Relaxed surfaces of Ni6Zn3In (P21/m)

Miller indices refer to the conventional cell with roughly a = 7.6 Å, b = 3.8 Å, c = 8.3 Å, beta = 96.2°. A slab's termination, or an adsorbate's site, needn't be the most stable one. Unless it was free, the lattice is the bulk crystal's, which may come from another functional.

A (11-3) slab (10 In, 60 Ni and 30 Zn atoms), relaxed in PBEsol:
100
Lattice="8.5373 0 0 2.7463 12.7979 0 0 0 26.7223" pbc="T T F"
In 9.581 9.168 7.123
Ni 2.719 7.322 7.802
Zn 4.239 5.371 7.986
Ni 10.16 11.438 8.237
Zn 5.934 3.12 8.333
Ni 3.181 9.527 8.579
Zn 7.786 1.018 8.734
Ni 7.531 9.301 8.702
Ni 9.103 7.434 9.013
Ni 4.771 7.551 8.956
Zn 3.766 11.802 9.177
In 7.777 11.85 9.155
Ni 6.322 5.318 9.336
Ni 2.169 5.657 9.298
Zn 5.34 9.772 9.633
Ni 7.883 3.276 9.684
Ni 4.035 3.596 9.661
Ni 9.577 9.78 9.796
Ni 5.803 1.38 10.066
Ni 1.178 1.139 10.208
Zn 6.893 7.571 10.18
Zn 2.635 7.854 10.205
Ni 8.474 5.624 10.443
In 1.648 3.616 10.586
Zn 4.279 5.789 10.591
Ni 10.085 12.14 10.56
Ni 5.67 11.914 10.687
Zn 6.006 3.649 11.045
Ni 3.205 10.106 11.003
Ni 7.363 9.993 11.071
In 3.537 1.519 11.23
Ni 8.981 8.08 11.387
Zn 7.738 1.584 11.472
Ni 4.782 8.04 11.478
Ni 2.159 5.989 11.788
Ni 7.911 12.341 11.815
Ni 6.343 5.937 11.859
Zn 3.589 12.293 11.942
Ni 8.129 3.868 12.248
Zn 9.516 10.39 12.202
Ni 3.965 3.942 12.271
Zn 5.264 10.257 12.411
Ni 5.641 1.882 12.709
Zn 2.595 8.304 12.696
Ni 6.848 8.297 12.738
Ni 1.329 1.762 12.753
Zn 4.279 6.258 13.134
In 8.511 6.296 13.088
Ni 9.997 12.656 13.123
Ni 5.72 12.586 13.195
Ni 7.371 10.634 13.528
In 1.834 4.126 13.635
Zn 6.066 4.164 13.589
Ni 3.094 10.564 13.599
Ni 3.497 2.125 13.984
Zn 7.751 2.118 14.026
Ni 4.704 8.541 14.013
Ni 9.016 8.66 13.969
Zn 5.081 0.165 14.311
Zn 0.829 0.032 14.521
Ni 6.38 6.48 14.452
Ni 2.216 6.554 14.474
Zn 9.502 10.927 14.78
Ni 8.186 4.433 14.935
Ni 4.002 4.485 14.864
Ni 5.181 10.879 14.907
Ni 5.563 2.382 15.244
Ni 1.364 2.342 15.335
Zn 2.607 8.838 15.25
In 6.808 8.904 15.492
Ni 7.14 0.316 15.719
Ni 2.982 0.429 15.652
Zn 4.339 6.773 15.677
Ni 7.422 11.306 16.035
Zn 6.066 4.633 16.132
In 8.697 6.806 16.137
Ni 3.007 11.08 16.163
Ni 1.871 4.798 16.279
Zn 7.71 2.568 16.517
Zn 3.452 2.851 16.543
Ni 9.168 9.283 16.514
Ni 4.542 9.042 16.656
Ni 0.768 0.642 16.926
Ni 2.462 7.146 17.038
Zn 5.005 0.651 17.089
Ni 6.31 6.827 17.061
Ni 8.176 4.765 17.424
Ni 4.023 5.105 17.386
Zn 9.325 11.418 17.545
In 5.314 11.37 17.567
Ni 1.242 2.988 17.709
Ni 5.574 2.871 17.766
Ni 2.814 1.122 18.02
Zn 2.559 9.404 17.988
Ni 7.164 0.896 18.144
Zn 4.411 7.302 18.389
Ni 2.931 11.782 18.485
Zn 6.107 5.051 18.736
Ni 7.626 3.1 18.92
In 0.764 1.254 19.599

A (21-2) slab (10 In, 60 Ni and 30 Zn atoms), relaxed in PBEsol with the first 40 atoms held:
100
Lattice="10.6713 0 0 -4.8889 9.5954 0 0 0 27.0475" pbc="T T F"
Zn -0.345 7.67 11.343
Ni 5.102 7.737 11.258
Ni 4.469 5.152 11.498
Zn -1.04 5.058 11.618
Ni 3.788 2.504 11.818
Zn 8.907 2.482 11.846
Ni 8.295 0.008 11.943
In 2.813 7.065 12.123
Ni -1.784 9.478 12.105
Ni -2.507 6.951 12.27
Ni 7.396 4.409 12.454
Ni 6.673 1.882 12.619
In 2.076 4.295 12.601
Ni 1.483 1.757 12.781
Zn -4.018 8.878 12.877
Ni 1.101 8.856 12.906
Zn 5.929 6.302 13.105
Ni 0.42 6.209 13.226
Zn 5.234 3.69 13.38
Ni -0.213 3.623 13.466
Ni 9.991 1.135 13.582
Zn 4.544 1.068 13.667
Ni 4.469 8.145 13.822
Zn -1.04 8.051 13.942
Ni 3.788 5.498 14.142
Zn -1.764 5.476 14.17
Ni 8.295 3.002 14.267
In 7.702 0.464 14.446
Ni 3.105 2.876 14.429
Ni 2.382 0.349 14.593
Ni -3.276 7.403 14.778
Ni 6.673 4.876 14.943
In 2.076 7.289 14.925
Ni 1.483 4.75 15.105
Zn 0.871 2.277 15.201
Ni 5.99 2.254 15.23
Zn 5.929 9.296 15.429
Ni 0.42 9.202 15.55
Zn 5.234 6.684 15.704
Ni -0.213 6.617 15.79
Ni -1.367 5.908 7.486
Ni 8.659 3.562 7.713
In -2.84 7.967 7.794
Ni 7.998 1.122 7.922
Ni 2.49 8.281 8.041
Zn 6.413 2.999 8.246
Ni 7.178 5.393 8.296
Zn 5.728 0.395 8.42
Zn 0.372 7.227 8.625
Ni -4.549 9.578 8.792
Ni 5.592 7.201 8.932
Zn -0.228 4.567 9.042
Ni 5.038 4.845 9.112
Zn -0.914 2.049 9.255
Ni 4.397 2.216 9.339
In 2.659 4.161 9.495
Ni -1.122 9.044 9.52
Ni 3.374 6.657 9.607
Zn 3.997 9.122 9.607
Ni -1.754 6.51 9.759
Ni 8.172 3.938 9.984
In 2.107 1.319 10.076
Ni 7.348 1.452 10.166
Ni 1.721 8.483 10.278
Ni -3.347 8.347 10.449
Ni 1.094 5.856 10.599
Zn 6.7 5.893 10.633
Zn 5.927 3.333 10.826
Ni 0.466 3.196 10.924
Zn 5.211 0.687 11.071
Ni -0.15 0.665 11.162
Ni -0.714 4.087 15.903
Zn 4.567 4.07 15.954
Ni 9.326 1.584 16.143
Zn 3.842 1.43 16.209
Zn -1.811 8.462 16.402
Ni 3.775 8.502 16.445
Ni -2.445 6.001 16.583
Ni 3.165 5.875 16.753
Ni 2.418 3.339 16.922
In 7.652 3.446 16.976
Ni 1.598 0.816 17.063
Ni 6.656 7.832 17.267
Ni 1.494 7.722 17.379
In 7.097 0.624 17.538
Ni 5.978 5.32 17.542
Zn 1.018 5.295 17.574
Ni 5.332 2.551 17.721
Zn 0.166 2.743 17.839
Ni -0.17 9.507 17.929
Zn 9.983 0.174 18.001
Ni -0.706 7.143 18.092
Ni -1.187 4.774 18.177
Zn 4.474 7.115 18.353
Zn 3.947 4.383 18.504
Zn 3.279 1.751 18.734
Ni -2.295 8.905 18.743
In -2.919 6.328 19.24
Ni 1.082 1.026 19.341
Ni 6.223 8.33 19.532

A (112) slab (10 In, 60 Ni and 30 Zn atoms), relaxed in PBEsol:
100
Lattice="8.5373 0 0 2.6208 10.8921 0 0 0 27.2988" pbc="T T F"
Zn 6.8 9.668 7.388
Ni 4.664 8.397 7.737
Zn 2.48 7.308 7.785
Ni 8.843 8.439 7.826
Ni 6.75 7.253 7.942
In 6.751 4.7 8.028
Zn 2.441 4.667 8.184
Ni 4.53 5.984 8.168
In 6.785 1.78 8.322
Ni 8.937 6.051 8.265
Ni 4.54 3.39 8.542
Zn 2.472 2.026 8.625
Ni 8.919 3.383 8.697
Ni 4.554 0.67 8.972
Ni 0.404 0.71 9.175
Zn 5.086 10.293 9.194
Ni 9.456 10.233 9.277
Ni 3.006 9.008 9.523
Ni 7.221 8.874 9.605
Zn 5.138 7.569 9.894
Zn 9.42 7.735 10.01
Ni 2.95 6.324 10.052
Ni 7.249 6.361 10.168
Ni 5.103 5.072 10.325
Zn 9.385 5.112 10.425
Ni 2.874 3.749 10.472
Ni 7.287 3.855 10.631
Zn 0.839 2.467 10.855
In 5.098 2.535 10.853
Ni 2.872 1.126 10.953
Ni 7.34 1.154 11.071
In 7.846 10.589 11.308
Zn 3.473 10.66 11.327
Ni 5.566 9.339 11.523
Ni 9.999 9.335 11.698
Zn 3.485 8.002 11.811
Ni 7.789 8 11.899
Ni 5.577 6.641 12.098
Ni 9.913 6.749 12.211
Zn 3.445 5.331 12.266
Zn 7.711 5.524 12.457
Ni 1.276 4.132 12.623
Ni 5.58 4.215 12.726
Ni 3.37 2.866 12.824
Zn 7.667 2.899 12.868
Ni 1.167 1.553 13.074
Ni 5.606 1.625 13.254
Zn 7.67 0.238 13.357
In 3.351 0.322 13.415
Ni 3.808 9.774 13.565
Ni 8.289 9.777 13.734
In 6.125 8.338 13.884
Zn 10.343 8.422 13.942
Ni 3.87 7.035 14.045
Ni 8.309 7.106 14.225
Zn 1.809 5.761 14.431
Ni 6.105 5.793 14.475
Ni 3.896 4.445 14.573
Ni 8.2 4.528 14.676
Zn 1.765 3.135 14.842
Zn 6.03 3.328 15.033
Ni 8.1 1.91 15.088
Ni 3.899 2.019 15.201
Ni 1.687 0.66 15.4
Zn 5.991 0.658 15.488
Ni 10.635 10.216 15.601
Ni 6.53 10.213 15.776
Zn 8.624 8.892 15.971
In 4.25 8.963 15.991
Ni 2.136 7.506 16.228
Ni 6.604 7.533 16.346
In 4.378 6.125 16.446
Zn 8.637 6.192 16.444
Ni 2.189 4.805 16.668
Ni 6.602 4.911 16.826
Zn 8.628 3.548 16.874
Ni 4.373 3.587 16.974
Ni 2.227 2.299 17.131
Ni 6.525 2.335 17.247
Zn 8.593 0.924 17.289
Zn 4.338 1.091 17.405
Ni 4.875 10.678 17.693
Ni 9.091 10.544 17.776
Ni 2.64 9.319 18.022
Ni 9.072 7.949 18.123
Zn 7.01 9.258 18.105
Ni 4.922 7.989 18.326
Ni 9.094 5.276 18.601
Zn 7.004 6.634 18.674
Ni 4.935 5.27 18.757
Ni 9.076 2.608 19.034
In 2.691 6.879 18.977
Ni 4.946 2.676 19.131
Zn 7.035 3.993 19.115
In 2.725 3.96 19.271
Ni 2.726 1.407 19.357
Ni 0.633 0.221 19.473
Zn 6.996 1.352 19.514
Ni 4.812 0.262 19.562
Zn 5.297 9.884 19.911
